Relaxed surfaces of Ba3MgNb2O9 (P-3m1)

Miller indices refer to the conventional cell with roughly a = 5.8 Å, c = 7.1 Å. A slab's termination, or an adsorbate's site, needn't be the most stable one. Unless it was free, the lattice is the bulk crystal's, which may come from another functional.

A (01-12) slab (12 Ba, 4 Mg, 8 Nb and 36 O atoms), relaxed in r2SCAN:
60
Lattice="5.7852 0 0 0 12.2806 0 0 0 27.3861" pbc="T T F"
O 2.942 1.865 7.526
O 2.943 6.613 8.486
Ba 0.047 6.742 8.51
Nb 2.94 0.419 8.612
O 1.418 11.656 8.828
O 4.46 11.656 8.833
Ba 2.939 3.982 9.302
O 0.052 4.275 9.366
Mg 0.048 10.28 9.484
O 1.483 8.754 9.778
O 4.399 8.754 9.781
Nb 2.94 7.54 10.104
O 2.938 1.33 10.266
Ba 0.047 1.335 10.412
O 1.503 6.165 10.821
O 4.385 6.166 10.82
Nb 0.048 4.695 11.285
Ba 2.941 10.82 11.343
O 0.05 10.909 11.385
O 1.46 3.425 11.676
O 4.421 3.426 11.673
Ba 0.048 8.126 12.229
O 2.94 8.238 12.239
Mg 2.94 2.048 12.299
O 1.445 0.62 12.749
O 4.437 0.62 12.747
O 0.049 5.41 13.136
Ba 2.941 5.417 13.156
Nb 0.048 11.649 13.2
O 1.494 10.219 13.694
O 4.387 10.22 13.692
Ba 0.048 2.742 14.23
O 2.942 2.749 14.25
Nb 2.941 8.791 14.186
O 1.544 7.539 14.639
O 4.338 7.539 14.637
Mg 0.048 6.111 15.087
O 0.048 12.202 15.147
Ba 2.941 0.034 15.158
O 1.528 4.734 15.713
O 4.353 4.734 15.71
O 2.942 9.53 16.001
Ba 0.048 9.62 16.043
Nb 2.94 3.464 16.101
O 1.493 1.994 16.566
O 4.395 1.994 16.565
Ba 2.94 6.824 16.974
O 0.045 6.829 17.12
Nb 0.047 0.619 17.283
O 1.506 11.685 17.605
O 4.376 11.686 17.608
Mg 2.94 10.16 17.903
O 2.945 3.884 18.02
Ba 0.046 4.177 18.084
O 1.567 8.784 18.553
O 4.311 8.784 18.558
Nb 0.047 7.74 18.774
Ba 2.939 1.417 18.876
O 0.051 1.546 18.9
O 0.049 6.294 19.861

A (01-12) slab (12 Ba, 4 Mg, 8 Nb and 36 O atoms), relaxed in r2SCAN with the first 23 atoms held:
60
Lattice="5.7852 0 0 0 12.2806 0 0 0 26.873" pbc="T T F"
O 1.491 8.81 11.31
O 4.294 8.81 11.31
O 2.893 1.347 11.687
Nb 2.893 7.548 11.691
Ba 0 1.358 11.76
O 1.446 6.132 12.245
O 4.339 6.132 12.245
Ba 2.893 10.906 12.729
Nb 0 4.716 12.798
O 0 10.917 12.803
O 1.402 3.454 13.18
O 4.383 3.454 13.18
Mg 2.893 2.036 13.693
Ba 0 8.176 13.693
O 2.893 8.176 13.693
O 1.402 0.617 14.206
O 4.383 0.617 14.206
O 0 5.435 14.584
Nb 0 11.635 14.588
Ba 2.893 5.446 14.657
O 1.446 10.22 15.141
O 4.339 10.22 15.141
Ba 0 2.713 15.626
O 2.893 12.144 8.022
Ba 0 12.004 8.069
O 1.309 4.66 8.249
O 4.477 4.66 8.249
Mg 2.893 5.596 8.287
O 0 9.54 8.81
Nb 0 3.478 8.972
Ba 2.893 9.66 9.001
O 1.369 2.049 9.249
O 4.416 2.049 9.249
O 2.893 6.894 9.704
Nb 2.893 0.631 9.784
Ba 0 7.056 9.798
O 1.478 11.678 10.285
O 4.307 11.678 10.285
O 0 4.11 10.722
Mg 0 10.243 10.843
Ba 2.893 3.958 11
O 2.893 2.795 15.539
Nb 2.893 8.779 15.781
O 1.502 7.5 15.968
O 4.283 7.5 15.968
O 0 0.061 16.553
Mg 0 6.126 16.873
Ba 2.893 12.109 16.864
O 1.578 4.775 17.127
O 4.207 4.775 17.127
Nb 2.893 3.337 17.321
O 2.893 9.344 17.547
O 1.461 2.149 17.932
O 4.324 2.149 17.932
Ba 0 9.46 17.915
Nb 0 0.627 18.419
Ba 2.893 6.739 18.499
O 0 7.163 18.542
O 1.338 11.838 18.956
O 4.447 11.838 18.956

A (01-11) slab (9 Ba, 3 Mg, 6 Nb and 27 O atoms), relaxed in r2SCAN with the first 21 atoms held:
45
Lattice="5.7852 0 0 -2.8926 8.6896 0 0 0 28.0793" pbc="T T F"
O 2.893 0.008 11.92
O 0 2.889 11.994
Ba 2.893 2.889 11.994
Ba 0 5.783 11.995
Ba 2.893 8.684 11.992
O 2.893 5.77 12.068
O 1.402 1.497 14.029
O 4.383 1.497 14.029
O 1.446 4.333 14.04
O 4.339 4.333 14.04
Nb 2.893 5.852 13.99
Mg 0 8.678 14.04
Nb 0 2.814 14.09
O -1.491 7.169 14.051
O 1.491 7.169 14.051
O 0 2.896 16.013
Ba 2.893 2.883 16.086
Ba 0 5.777 16.087
O 2.893 5.777 16.087
Ba 2.893 8.672 16.088
O 0 8.658 16.161
O 2.893 0.259 8.02
O 0 2.674 7.981
Ba 0 0.061 8.109
Ba 2.893 2.8 8.098
Nb 0 3.009 9.859
O 1.461 4.267 9.901
O 4.324 4.267 9.901
O -1.469 7.292 9.889
O 1.469 7.292 9.889
Nb 0 8.538 9.931
O 1.424 1.454 9.987
O 4.362 1.454 9.987
Mg 2.893 5.776 10.12
Nb 2.893 0.085 17.994
Mg 0 2.798 18.002
O 1.491 1.349 18.115
O 4.294 1.349 18.115
O -1.425 4.401 18.187
O 1.425 4.401 18.187
Nb 2.893 5.664 18.344
O -1.352 7.213 18.257
O 1.352 7.213 18.257
Ba 0 5.739 19.987
O 2.893 5.773 20.157

A (11-21) slab (12 Ba, 4 Mg, 8 Nb and 36 O atoms), relaxed in r2SCAN with the first 22 atoms held:
60
Lattice="9.1584 0 0 3.6768 8.3879 0 0 0 27.3675" pbc="T T F"
O 8.181 1.418 11.877
Ba 5.51 5.596 11.897
Mg 0.925 0.604 12.344
O 5.504 0.604 12.344
O 2.763 4.798 12.344
Ba 9.175 4.001 12.792
O 6.504 8.179 12.812
O 6.41 3.161 13.175
Nb 8.196 7.351 13.205
O 3.641 7.337 13.258
Ba 3.677 2.403 13.684
O 10.094 6.597 13.684
O 7.389 5.857 14.11
O 0.943 1.645 14.192
Nb 2.834 5.842 14.163
Ba 7.337 0.805 14.576
O 4.527 5.015 14.556
O 4.59 0.007 15.023
O 1.85 4.201 15.023
Mg 6.429 4.201 15.023
O 8.331 3.388 15.491
Ba 5.521 7.598 15.47
O 1.977 0.142 8.113
O 12.246 7.56 8.346
Ba 5.384 3.521 8.523
O 2.895 2.877 8.878
O 6.444 5.903 8.929
Nb 4.783 7.128 8.877
Ba 9.245 1.871 9.231
O 6.303 1.264 9.727
O 3.829 5.319 9.771
Mg 8.127 5.321 9.877
O 10.065 4.675 10.003
Ba 3.68 0.558 10.127
Nb 2.63 3.869 10.423
O 7.327 3.68 10.482
O 4.708 7.91 10.6
Ba 11.054 7.255 10.846
O 4.59 3.001 11.046
O 1.817 2.297 11.333
O 8.273 6.497 11.438
Nb 6.453 2.192 11.464
O 5.555 2.5 15.947
O 11.886 6.711 15.911
Nb 10.041 2.572 15.976
Ba 9.185 5.999 16.29
O 2.831 1.802 16.364
O 9.177 1.079 16.843
O 6.341 5.21 16.937
Nb 4.708 1.11 16.975
O 6.406 0.146 17.333
Ba 3.491 4.249 17.341
O 10.079 3.735 17.524
Mg 11.989 7.875 17.484
O 7.321 7.744 17.768
Ba 7.384 2.959 18.164
Nb 6.187 6.377 18.404
O 4.336 6.803 18.367
O 4.758 2.17 18.453
O 6.81 5.282 19.665

A (11-20) slab (12 Ba, 4 Mg, 8 Nb and 36 O atoms), relaxed in r2SCAN:
60
Lattice="7.0999 0 0 0 10.0203 0 0 0 27.3704" pbc="T T F"
O 4.83 5.873 7.986
O 2.384 4.053 8.083
O 0.138 7.622 8.301
Ba 2.353 6.598 9.022
Nb 5.774 6.836 9.179
O 2.187 1.54 9.26
Ba 4.779 3.595 9.334
O 4.66 8.439 9.265
O 0.077 4.843 9.406
Ba 7.086 9.952 9.437
Nb 1.406 3.389 9.452
Mg 3.475 0.026 9.642
O 7.043 2.407 10.648
O 4.78 0.916 10.749
O 4.799 5.905 10.737
O 2.225 9.083 10.757
O 2.425 4.037 10.853
O 6.991 7.566 10.987
O 7.088 0.023 12.228
Nb 5.861 1.694 12.201
O 4.83 3.318 12.227
Ba 7.061 5.048 12.214
O 2.283 6.698 12.247
Nb 1.232 8.295 12.225
Ba 2.365 1.645 12.317
Mg 3.594 5.038 12.255
Ba 4.717 8.294 12.253
O 4.777 0.881 13.583
O 0.032 2.522 13.568
O 2.324 9.165 13.597
O 2.324 4.155 13.774
O 4.777 5.891 13.788
O 0.032 7.532 13.802
Mg 3.594 0.028 15.116
O 2.283 1.688 15.124
Nb 1.232 3.285 15.146
Ba 4.717 3.284 15.117
O 7.088 5.033 15.142
Ba 2.365 6.655 15.053
O 4.83 8.328 15.143
Ba 7.061 0.038 15.156
Nb 5.861 6.704 15.17
O 6.991 2.556 16.383
O 2.425 9.047 16.517
O 4.799 0.895 16.634
O 2.225 4.073 16.613
O 4.78 5.926 16.622
O 7.043 7.417 16.722
Mg 3.475 5.036 17.729
Ba 7.086 4.942 17.933
Nb 1.406 8.399 17.919
Ba 4.779 8.606 18.036
O 0.077 9.853 17.964
O 4.66 3.428 18.105
O 2.187 6.55 18.111
Nb 5.774 1.826 18.191
Ba 2.353 1.587 18.348
O 0.138 2.612 19.069
O 2.384 9.063 19.287
O 4.83 0.863 19.385
